Relaxed point defects in Ag2AsSe3 (Imm2)

Each is one defect in a periodic cell, named by the atoms that it adds and removes. Nearby atoms may have rearranged, and its site needn't be the most stable one. Unless it was free, the lattice is the bulk crystal's, which may come from another functional.

One Ag vacancy (Ag15As8Se24), relaxed in r2SCAN+rVV10:
47
Lattice="9.2837 0 -5.4042 -18.5674 0 0 0 12.0393 0" pbc="T T T"
Ag -4.665 7.846 -5.394
Ag 4.665 7.846 -5.394
As -9.284 0.032 -5.33
As -4.642 0.027 -5.34
As 4.642 0.027 -5.34
As 0 0.065 -5.301
Ag 0 4.055 -5.335
Ag -9.284 7.888 -5.25
Se -9.284 2.062 -4.152
Se -4.632 10.126 -3.956
Se 0 10.147 -3.955
Se 4.632 10.126 -3.956
Se -4.662 1.929 -3.916
Se 4.662 1.929 -3.916
Se -9.284 10.172 -3.875
Se 0 1.897 -3.792
Se -9.284 5.788 -3.672
Se 0 6.106 -3.653
Se -4.635 5.925 -3.587
Se 4.635 5.925 -3.587
Ag -11.497 1.95 -2.789
Ag -7.07 1.95 -2.789
As -11.571 5.961 -2.653
As -6.996 5.961 -2.653
Ag -11.636 10.145 -2.705
Ag -6.931 10.145 -2.705
Ag -2.32 10.112 -2.737
Ag 2.32 10.112 -2.737
Ag -2.394 2.098 -2.582
Ag 2.394 2.098 -2.582
As -2.279 5.984 -2.56
As 2.279 5.984 -2.56
Se -11.628 7.893 -1.259
Se -6.939 7.893 -1.259
Se -11.616 4.098 -1.176
Se -6.951 4.098 -1.176
Se -16.281 7.943 -1.203
Se -2.287 7.943 -1.203
Se -16.504 4.21 -1.039
Se -2.064 4.21 -1.039
Se -16.252 0.001 -0.92
Se -2.315 0.001 -0.92
Se -11.594 0.055 -0.905
Se -6.973 0.055 -0.905
Ag -14.052 4.081 -0.181
Ag -4.515 4.081 -0.181
Ag -9.284 8.003 -0.145
